Relaxed crystal structures

La2CoRuO6 (P21/c), relaxed in r2SCAN+U:
{"group": "P2_1/n", "cell": {"a": 5.593, "b": 5.65, "c": 7.897, "beta": 89.98}, "sites": [["La", "4e", 0.9887, 0.0563, 0.2508], ["Co", "2c", 0.5, 0, 0.5], ["Ru", "2b", 0.5, 0, 0], ["O", "4e", 0.0867, 0.4897, 0.2552], ["O", "4e", 0.6999, 0.2902, 0.0489], ["O", "4e", 0.7072, 0.3042, 0.4571]]}
